Relaxed surfaces of Y5Co4Ga3 (Pm)

Miller indices refer to the conventional cell with roughly a = 7.5 Å, b = 4.6 Å, c = 6.9 Å, beta = 90.5°. A slab's termination, or an adsorbate's site, needn't be the most stable one. Unless it was free, the lattice is the bulk crystal's, which may come from another functional.

A (101) slab (12 Co, 9 Ga and 15 Y atoms), relaxed in r2SCAN with the first 12 atoms held:
36
Lattice="4.5334 0 0 0 10.111 0 0 0 28.6596" pbc="T T F"
Ga 2.267 2.259 12.743
Y 2.267 5.415 12.741
Y 0 0.166 12.754
Co 0 7.356 13.306
Co 0 3.01 13.682
Ga 2.267 8.321 13.718
Co 2.267 0.554 14.564
Ga 0 5.267 14.727
Co 2.267 6.306 15.389
Y 2.267 3.561 15.612
Y 0 1.399 15.839
Y 0 8.002 15.918
Y 2.267 0.201 7.695
Y 0 5.16 7.653
Co 0 2.167 8.108
Ga 2.267 7.26 8.274
Ga 2.267 3.155 8.416
Co 0 8.43 8.37
Ga 0 0.357 9.69
Co 2.267 5.193 9.668
Co 2.267 1.447 10.268
Y 0 6.722 10.477
Y 0 3.226 10.72
Y 2.267 8.938 10.794
Y 2.267 9.968 17.586
Ga 2.267 6.905 17.804
Y 0 4.868 17.915
Co 0 1.951 18.337
Ga 2.267 3.007 18.703
Co 0 7.47 18.979
Ga 0 9.878 19.541
Co 2.267 5.342 19.684
Co 2.267 0.895 19.777
Y 2.267 8.275 20.515
Y 0 2.341 20.768
Y 0 5.8 21.206

A (100) slab (16 Co, 12 Ga and 20 Y atoms, net moment 0.4 μB), relaxed in r2SCAN with the first 20 atoms held:
48
Lattice="4.5334 0 0 0 13.9304 0 0 0 30.0813" pbc="T T F"
Co 2.267 0.503 12.35
Co 2.267 7.468 12.35
Ga 0 6.275 12.658
Ga 0 13.24 12.658
Ga 2.267 2.772 13.503
Ga 2.267 9.737 13.503
Co 0 3.971 13.594
Co 0 10.936 13.594
Y 2.267 5.758 14.509
Y 2.267 12.723 14.509
Y 0 1.352 15.041
Y 0 8.317 15.041
Co 2.267 2.939 15.992
Co 2.267 9.904 15.992
Y 0 4.448 16.245
Y 0 11.413 16.245
Ga 2.267 0.721 17.128
Ga 2.267 7.686 17.128
Co 0 6.727 17.552
Co 0 13.693 17.552
Y 0 1.437 8.042
Y 0 4.943 8.601
Y 0 11.645 8.6
Co 2.267 2.926 9.207
Co 2.267 9.776 9.428
Ga 2.267 7.352 9.731
Ga 2.267 0.475 9.767
Co 0 13.619 10.196
Co 0 6.688 10.279
Y 2.267 11.819 11.206
Y 2.267 4.838 11.251
Y 0 9.11 11.315
Y 0 2.126 11.416
Y 2.267 12 18.572
Y 2.267 5.042 18.664
Y 0 2.118 18.798
Y 0 9.069 18.784
Co 2.267 0.581 19.723
Ga 0 13.371 20.034
Ga 0 6.382 20.096
Co 2.267 7.566 20.287
Ga 2.267 2.769 20.775
Co 0 4.054 20.761
Ga 2.267 9.962 20.786
Co 0 11.097 20.771
Y 2.267 12.623 21.856
Y 2.267 5.466 22.003
Y 0 8.575 22.058

A (10-1) slab (12 Co, 9 Ga and 15 Y atoms, net moment 1.4 μB), relaxed in r2SCAN with the first 12 atoms held:
36
Lattice="4.5334 0 0 0 10.2003 0 0 0 28.9522" pbc="T T F"
Y 0 4.406 12.697
Ga 0 7.54 12.859
Y 2.267 9.531 12.89
Co 2.267 2.623 13.191
Co 2.267 6.941 13.936
Y 0 1.399 14.11
Ga 2.267 4.542 14.786
Co 0 9.082 14.861
Co 0 3.649 15.591
Y 0 6.512 15.66
Ga 2.267 8.728 15.848
Y 2.267 1.754 16.256
Y 0 9.52 7.805
Ga 0 2.233 7.923
Y 2.267 4.089 7.891
Co 2.267 7.676 8.347
Y 0 6.349 8.67
Co 2.267 1.538 8.855
Co 0 3.846 9.775
Ga 2.267 9.484 9.851
Co 0 8.477 10.52
Y 0 1.197 10.709
Ga 2.267 3.338 10.789
Y 2.267 6.57 11.063
Y 0 9.646 17.651
Y 2.267 4.905 17.764
Ga 0 2.819 17.874
Co 2.267 8.029 18.529
Co 2.267 2.495 19.027
Ga 2.267 0.131 19.49
Y 0 6.62 19.756
Co 0 4.088 19.893
Co 0 9.217 20.302
Y 0 1.711 20.734
Ga 2.267 4.374 20.679
Y 2.267 8.511 21.622

A (20-1) slab (16 Co, 12 Ga and 20 Y atoms, net moment 2.2 μB), relaxed in r2SCAN with the first 17 atoms held:
48
Lattice="4.5334 0 0 0 15.827 0 0 0 28.2688" pbc="T T F"
Y 2.267 10.972 12.277
Co 0 12.98 12.251
Co 2.267 6.613 12.902
Y 0 8.461 13.002
Y 0 15.672 13.23
Co 0 2.535 13.291
Y 0 5.161 13.383
Ga 2.267 1.885 14.114
Ga 0 11.38 14.155
Y 2.267 13.257 14.819
Ga 2.267 7.924 15.025
Co 2.267 10.469 14.985
Y 2.267 4.813 15.529
Co 0 6.821 15.504
Co 2.267 0.454 16.154
Y 0 2.302 16.254
Y 0 9.513 16.482
Ga 0 7.816 7.716
Y 2.267 9.698 8.33
Co 2.267 7.019 8.477
Ga 2.267 4.532 8.741
Y 2.267 1.609 8.873
Co 0 3.494 9.325
Co 2.267 12.833 9.872
Y 0 14.701 9.936
Co 0 8.778 10.007
Y 0 11.425 9.969
Y 0 6.045 10.08
Ga 0 1.705 10.911
Ga 2.267 8.075 10.853
Co 2.267 0.756 11.544
Y 2.267 3.554 11.589
Ga 2.267 14.101 11.887
Co 0 12.099 16.488
Y 0 14.632 16.952
Ga 2.267 11.686 17.318
Ga 0 5.255 17.404
Y 2.267 7.23 17.933
Ga 2.267 2.042 18.182
Co 2.267 4.479 18.331
Co 0 0.855 18.527
Co 2.267 9.811 18.99
Y 0 11.696 19.295
Y 2.267 15.355 19.476
Co 0 5.907 19.726
Y 0 3.32 19.771
Y 0 8.242 20.421
Ga 2.267 5.744 20.484
